Relaxed structures: P63/m Ba4Ta2O9(10-10) on Pm-3m BaSnO3(110)

1 cell of Ba4Ta2O9(10-10) on 4 of BaSnO3(110), with [1-210] along [1-10]; the film is strained by +0.5% and −3.9% in the plane and +1.9% along its normal. The learned potential PET-MAD placed the film on the substrate, for up to three pairs of terminations. DFT then relaxed up to 6 Å on each side of the interface, with the rest of the substrate held and the rest of the film rigid, and the same atoms of each slab alone.

The interface (60 Ba, 156 O, 28 Sn and 16 Ta atoms), relaxed in r2SCAN+rVV10:
260
Lattice="0 5.8312 0 -16.4931 0 0 0 0 57.6" pbc="T T F"
O -14.431 4.471 6.563
O -10.307 4.471 6.563
O -6.184 4.471 6.563
O -2.061 4.471 6.563
Ba -12.369 5.684 7.571
Ba -8.245 5.684 7.571
Ba -4.122 5.684 7.571
Ba 0.001 5.684 7.571
O -12.369 2.621 7.715
O -8.245 2.621 7.715
O -4.122 2.621 7.715
O 0.001 2.621 7.715
Sn -14.43 2.974 7.812
Sn -10.307 2.974 7.812
Sn -6.183 2.974 7.812
Sn -2.06 2.974 7.812
O -14.431 1.304 9.011
O -10.308 1.304 9.011
O -6.185 1.304 9.011
O -2.061 1.304 9.011
O -14.435 4.23 9.383
O -10.312 4.23 9.383
O -6.188 4.23 9.383
O -2.065 4.23 9.383
O -12.37 0.017 10.642
O -8.247 0.017 10.642
O -4.124 0.017 10.642
O -0.001 0.017 10.642
Sn -14.432 5.826 10.646
Sn -10.309 5.826 10.646
Sn -6.185 5.826 10.646
Sn -2.062 5.826 10.646
Ba -12.372 2.889 10.693
Ba -8.249 2.889 10.693
Ba -4.126 2.889 10.693
Ba -0.003 2.889 10.693
O -14.431 1.458 12.115
O -10.308 1.458 12.115
O -6.185 1.458 12.115
O -2.062 1.458 12.115
O -14.431 4.373 12.115
O -10.308 4.373 12.115
O -6.185 4.373 12.115
O -2.062 4.373 12.115
Ba -12.37 0 13.573
Ba -8.246 0 13.573
Ba -4.123 0 13.573
Ba 0 0 13.573
Sn -14.431 2.916 13.573
O -12.37 2.916 13.573
Sn -10.308 2.916 13.573
O -8.246 2.916 13.573
Sn -6.185 2.916 13.573
O -4.123 2.916 13.573
Sn -2.062 2.916 13.573
O 0 2.916 13.573
O -14.431 1.458 15.031
O -10.308 1.458 15.031
O -6.185 1.458 15.031
O -2.062 1.458 15.031
O -14.431 4.373 15.031
O -10.308 4.373 15.031
O -6.185 4.373 15.031
O -2.062 4.373 15.031
Sn -14.431 0 16.488
O -12.37 0 16.488
Sn -10.308 0 16.488
O -8.246 0 16.488
Sn -6.185 0 16.488
O -4.123 0 16.488
Sn -2.062 0 16.488
O 0 0 16.488
Ba -12.37 2.916 16.488
Ba -8.246 2.916 16.488
Ba -4.123 2.916 16.488
Ba 0 2.916 16.488
O -14.431 1.458 17.946
O -10.308 1.458 17.946
O -6.185 1.458 17.946
O -2.062 1.458 17.946
O -14.431 4.373 17.946
O -10.308 4.373 17.946
O -6.185 4.373 17.946
O -2.062 4.373 17.946
Ba -12.37 0 19.404
Ba -8.246 0 19.404
Ba -4.123 0 19.404
Ba 0 0 19.404
Sn -14.431 2.916 19.404
O -12.37 2.916 19.404
Sn -10.308 2.916 19.404
O -8.246 2.916 19.404
Sn -6.185 2.916 19.404
O -4.123 2.916 19.404
Sn -2.062 2.916 19.404
O 0 2.916 19.404
O -14.431 1.458 20.862
O -10.308 1.458 20.862
O -6.185 1.458 20.862
O -2.062 1.458 20.862
O -14.431 4.373 20.862
O -10.308 4.373 20.862
O -6.185 4.373 20.862
O -2.062 4.373 20.862
O -12.374 0.019 22.296
O -8.242 0.019 22.297
O -4.124 0.024 22.326
O 0.001 0.024 22.326
Ba -12.382 2.908 22.274
Ba -8.235 2.908 22.275
Ba -4.116 2.888 22.275
Ba -0.007 2.888 22.275
Sn -14.43 5.828 22.331
Sn -10.308 5.83 22.324
Sn -6.186 5.828 22.331
Sn -2.062 5.823 22.34
O -10.309 4.245 23.572
O -2.062 4.214 23.584
O -14.481 4.273 23.641
O -6.134 4.274 23.641
O -14.409 1.31 23.953
O -10.308 1.299 23.954
O -6.207 1.311 23.953
O -2.062 1.268 23.987
Sn -14.449 2.95 25.143
Sn -10.308 2.97 25.088
Sn -6.167 2.95 25.143
O -4.109 2.622 25.227
O -0.014 2.622 25.226
O -12.371 2.741 25.242
O -8.245 2.741 25.241
Sn -2.062 2.959 25.152
Ba -16.474 5.671 25.45
Ba -4.143 5.671 25.45
Ba -12.377 5.82 25.503
Ba -8.239 5.822 25.505
O -2.062 4.447 26.41
O -10.307 4.316 26.477
O -14.438 4.277 26.552
O -6.179 4.277 26.553
O -12.63 0.631 27.972
O -7.985 0.639 27.974
Ba -12.328 3.584 28.212
Ba -8.289 3.584 28.215
O -10.309 1.981 28.9
O -10.308 5.14 29.178
Ta -11.779 0.695 29.682
Ta -8.838 0.696 29.683
O -12.622 2.199 30.436
O -8.001 2.198 30.45
O -12.638 5.167 30.663
O -7.979 5.166 30.658
O -10.31 0.839 31.29
Ba -14.466 3.602 31.526
Ba -10.308 3.609 31.52
Ba -6.145 3.61 31.517
Ba -2.065 3.617 31.795
O -2.054 0.428 31.878
O -4.308 2.046 32.15
O -16.329 2.087 32.179
O -4.422 4.936 32.773
O -16.147 4.979 32.79
Ba -12.271 0.669 33.181
Ba -8.354 0.697 33.181
Ta -3.559 0.719 33.231
Ta -0.565 0.734 33.243
O -12.693 3.285 33.39
O -7.904 3.352 33.401
O -2.076 2.141 33.903
O -10.322 4.808 34.032
O -2.055 5.322 34.265
O -10.284 2.212 34.472
O -4.426 1.037 34.903
O -16.217 1.07 34.924
Ta -11.79 3.632 35.036
Ta -8.817 3.66 35.049
Ba -4.011 3.633 35.064
Ba -0.112 3.667 35.07
O -12.655 5.234 35.514
O -8.048 5.299 35.545
O -12.614 2.441 36.237
O -7.931 2.502 36.239
O -10.311 3.894 36.568
Ba -14.43 0.716 36.826
Ba -10.307 0.75 36.807
Ba -6.183 0.715 36.827
Ba -2.061 0.687 36.847
O -2.054 3.367 37.088
O -16.242 4.824 37.422
O -4.432 4.766 37.417
O -16.198 2.034 38.144
O -4.326 1.97 38.114
Ba -12.258 3.601 38.586
Ba -8.361 3.636 38.591
Ta -3.547 3.606 38.609
Ta -0.574 3.633 38.62
O -12.644 0.364 38.732
O -7.932 0.406 38.759
O -2.078 5.056 39.142
O -10.317 1.892 39.389
O -2.05 2.452 39.62
O -10.282 5.122 39.865
O -16.217 3.985 40.278
O -4.426 3.952 40.257
Ta -11.79 0.717 40.391
Ta -8.817 0.745 40.403
Ba -4.011 0.718 40.418
Ba -0.112 0.751 40.424
O -12.655 2.319 40.868
O -8.048 2.383 40.899
O -12.614 5.357 41.591
O -7.931 5.418 41.594
O -10.311 0.979 41.922
Ba -14.43 3.631 42.18
Ba -6.183 3.631 42.181
Ba -2.061 3.603 42.202
Ba -10.307 3.665 42.161
O -2.054 0.451 42.442
O -16.242 1.909 42.776
O -4.432 1.85 42.772
O -16.198 4.949 43.498
O -4.326 4.886 43.468
Ba -12.258 0.685 43.941
Ba -8.361 0.72 43.946
Ta -3.547 0.69 43.964
Ta -0.574 0.717 43.974
O -12.644 3.28 44.087
O -7.932 3.321 44.113
O -2.078 2.14 44.497
O -10.315 4.878 44.758
O -2.045 5.372 44.979
O -10.285 2.205 45.088
O -4.444 1.011 45.621
O -16.182 1.066 45.632
Ta -11.806 3.602 45.776
Ta -8.805 3.619 45.79
Ba -4.011 3.643 45.792
Ba -0.098 3.673 45.798
O -12.734 5.172 46.25
O -7.932 5.222 46.268
O -12.563 2.215 46.78
O -8.019 2.267 46.813
O -10.315 3.86 47.14
Ba -10.303 0.719 47.179
Ba -14.433 0.727 47.496
Ba -6.181 0.712 47.5
Ba -2.06 0.673 47.551
O -2.051 3.353 47.81
O -4.373 4.796 48.145
O -16.23 4.806 48.163
O -16.197 1.968 48.934
O -4.401 1.962 48.915
Ta -3.558 3.61 49.373
Ta -0.559 3.61 49.379
O -2.064 5.096 49.878
O -2.061 2.398 50.314
O -4.449 4.053 50.943
Ba -3.965 0.71 51.029
Ba -0.161 0.709 51.04
O -16.177 4.052 50.959

The strained slab of P63/m Ba4Ta2O9(10-10) alone (32 Ba, 72 O and 16 Ta atoms), relaxed in r2SCAN+rVV10:
120
Lattice="0 5.8312 0 -16.4931 0 0 0 0 38.4" pbc="T T F"
Ba -12.221 3.621 7.711
Ba -8.408 3.628 7.699
O -12.693 0.285 7.756
O -7.92 0.293 7.759
O -10.312 1.931 8.396
O -10.303 5.073 8.826
Ta -11.801 0.714 9.338
Ta -8.813 0.721 9.34
O -12.663 2.348 9.795
O -7.968 2.368 9.792
O -12.599 5.329 10.542
O -8.005 5.355 10.552
O -10.309 0.983 10.889
Ba -14.428 3.61 11.219
Ba -6.185 3.62 11.207
Ba -10.306 3.658 11.189
Ba -2.065 3.628 11.534
O -2.056 0.467 11.564
O -16.303 2.111 11.913
O -4.337 2.071 11.885
O -4.437 4.948 12.437
O -16.136 4.99 12.456
Ba -12.264 0.66 12.921
Ba -8.358 0.689 12.925
Ta -3.564 0.718 12.921
Ta -0.563 0.733 12.933
O -12.669 3.265 13.07
O -7.93 3.327 13.082
O -2.078 2.131 13.619
O -10.323 4.801 13.728
O -2.057 5.298 13.942
O -10.287 2.2 14.18
O -4.428 1.02 14.599
O -16.219 1.052 14.62
Ta -11.793 3.615 14.732
Ta -8.819 3.643 14.745
Ba -4.013 3.616 14.76
Ba -0.114 3.65 14.766
O -12.657 5.217 15.21
O -8.05 5.281 15.241
O -12.616 2.424 15.933
O -7.933 2.485 15.936
O -10.313 3.877 16.264
Ba -14.432 0.698 16.522
Ba -10.309 0.732 16.503
Ba -6.185 0.698 16.523
Ba -2.063 0.67 16.544
O -2.056 3.349 16.784
O -4.434 4.749 17.114
O -16.244 4.807 17.118
O -16.2 2.017 17.84
O -4.328 1.953 17.81
Ba -12.26 3.584 18.282
Ba -8.363 3.618 18.287
Ta -3.549 3.588 18.306
Ta -0.576 3.616 18.316
O -12.647 0.347 18.429
O -7.934 0.389 18.455
O -2.08 5.038 18.839
O -10.319 1.874 19.085
O -2.052 2.435 19.316
O -10.284 5.105 19.561
O -4.428 3.935 19.954
O -16.219 3.968 19.974
Ta -11.793 0.699 20.087
Ta -8.819 0.728 20.099
Ba -4.013 0.701 20.114
Ba -0.114 0.734 20.121
O -12.657 2.301 20.565
O -8.05 2.366 20.595
O -12.616 5.34 21.288
O -7.933 5.401 21.29
O -10.313 0.962 21.619
Ba -14.432 3.614 21.876
Ba -10.309 3.648 21.857
Ba -6.185 3.613 21.878
Ba -2.063 3.586 21.898
O -2.056 0.434 22.138
O -4.434 1.833 22.468
O -16.244 1.892 22.473
O -16.2 4.932 23.195
O -4.328 4.869 23.165
Ba -12.26 0.668 23.637
Ba -8.363 0.703 23.642
Ta -3.549 0.673 23.66
Ta -0.576 0.7 23.671
O -12.647 3.263 23.783
O -7.934 3.304 23.809
O -2.08 2.123 24.193
O -10.317 4.861 24.454
O -2.047 5.354 24.675
O -10.287 2.188 24.784
O -16.184 1.049 25.328
O -4.446 0.994 25.317
Ta -11.809 3.585 25.472
Ta -8.807 3.602 25.486
Ba -4.013 3.626 25.488
Ba -0.1 3.656 25.494
O -12.736 5.155 25.947
O -7.934 5.205 25.964
O -12.565 2.198 26.476
O -8.021 2.249 26.509
O -10.317 3.843 26.836
Ba -10.305 0.701 26.875
Ba -14.435 0.71 27.192
Ba -6.183 0.695 27.196
Ba -2.062 0.656 27.247
O -2.053 3.335 27.507
O -4.375 4.779 27.841
O -16.232 4.789 27.859
O -4.403 1.945 28.611
O -16.2 1.95 28.63
Ta -3.56 3.593 29.069
Ta -0.561 3.593 29.075
O -2.066 5.079 29.574
O -2.063 2.381 30.01
O -4.452 4.036 30.64
Ba -3.967 0.693 30.725
Ba -0.163 0.692 30.737
O -16.18 4.035 30.655
